Relaxed structures: Fm-3m KF(100) on Pa-3 FeS2(100)

2 cells of KF(100) on 1 of FeS2(100), with [010] along [010]; the film is strained by +2.1% and +2.1% in the plane and −0.5% along its normal. The learned potential PET-MAD placed the film on the substrate, for up to three pairs of terminations. DFT then relaxed up to 6 Å on each side of the interface, with the rest of the substrate held and the rest of the film rigid, and the same atoms of each slab alone.

The interface (14 F, 18 Fe, 14 K and 36 S atoms), relaxed in r2SCAN+rVV10:
82
Lattice="5.3892 0 0 0 5.3892 0 0 0 56" pbc="T T F"
S 4.743 2.061 7.081
S 3.337 4.755 7.084
Fe 5.34 0.066 7.801
Fe 2.745 2.758 7.801
S 2.064 0.661 8.22
S 0.63 3.357 8.218
S 4.77 0.629 9.752
S 3.316 3.322 9.753
Fe 5.384 2.689 10.364
Fe 2.704 5.382 10.365
S 2.068 2.064 10.98
S 0.629 4.759 10.98
S 4.77 2.075 12.424
S 3.314 4.77 12.424
Fe 0 0 13.043
Fe 2.695 2.695 13.043
S 2.075 0.619 13.662
S 0.619 3.314 13.662
S 4.77 0.619 15.119
S 3.314 3.314 15.119
Fe 2.695 0 15.738
Fe 0 2.695 15.738
S 2.075 2.075 16.357
S 0.619 4.77 16.357
S 4.77 2.075 17.813
S 3.314 4.77 17.813
Fe 0 0 18.432
Fe 2.695 2.695 18.432
S 2.075 0.619 19.052
S 0.619 3.314 19.052
S 4.77 0.619 20.508
S 3.314 3.314 20.508
Fe 2.695 0 21.127
Fe 0 2.695 21.127
S 2.075 2.075 21.746
S 0.619 4.77 21.746
S 4.77 2.075 23.203
S 3.314 4.77 23.203
Fe 0 0 23.822
Fe 2.695 2.695 23.822
S 2.075 0.619 24.441
S 0.619 3.314 24.441
S 4.765 0.624 25.889
S 3.319 3.319 25.89
Fe 2.693 0 26.518
Fe 0.001 2.695 26.518
S 2.073 2.069 27.135
S 0.622 4.764 27.135
S 4.764 2.04 28.651
S 3.32 4.735 28.65
Fe 2.655 2.631 29.122
Fe 0.039 5.326 29.122
S 2.058 0.651 29.822
S 0.637 3.346 29.822
K 2.696 0.276 33.106
F 5.38 0.282 33.082
K 0.01 2.971 33.108
F 2.715 2.976 33.082
K 0.008 0.287 35.707
F 2.702 0.287 35.713
F 0.013 2.982 35.714
K 2.708 2.981 35.707
F 0.012 0.292 38.335
K 2.707 0.292 38.335
K 0.012 2.987 38.335
F 2.707 2.987 38.335
K 0.012 0.292 40.959
F 2.707 0.292 40.959
F 0.012 2.987 40.959
K 2.707 2.987 40.959
F 0.012 0.292 43.583
K 2.707 0.292 43.583
K 0.012 2.987 43.583
F 2.707 2.987 43.583
K 0.022 0.3 46.21
F 2.705 0.294 46.222
F 0.011 2.989 46.222
K 2.716 2.994 46.21
F 0.01 0.29 48.816
K 2.706 0.292 48.836
K 0.012 2.986 48.836
F 2.705 2.984 48.816

The strained slab of Fm-3m KF(100) alone (14 F and 14 K atoms), relaxed in r2SCAN+rVV10:
28
Lattice="5.3892 0 0 0 5.3892 0 0 0 28.8" pbc="T T F"
F 0.019 0.307 6.541
K 2.714 0.307 6.523
K 0.019 3.002 6.523
F 2.713 3.001 6.541
F 2.713 0.307 9.143
F 0.018 3.002 9.143
K 0.019 0.307 9.152
K 2.714 3.002 9.152
F 0.02 0.307 11.776
K 2.714 0.307 11.776
K 0.02 3.002 11.776
F 2.714 3.002 11.776
K 0.02 0.307 14.4
F 2.714 0.307 14.4
F 0.02 3.002 14.4
K 2.714 3.002 14.4
F 0.02 0.307 17.024
K 2.714 0.307 17.024
K 0.02 3.002 17.024
F 2.714 3.002 17.024
K 0.029 0.315 19.651
F 2.713 0.309 19.663
F 0.018 3.004 19.663
K 2.724 3.009 19.651
F 0.018 0.304 22.257
K 2.714 0.307 22.277
K 0.019 3.001 22.277
F 2.712 2.999 22.257
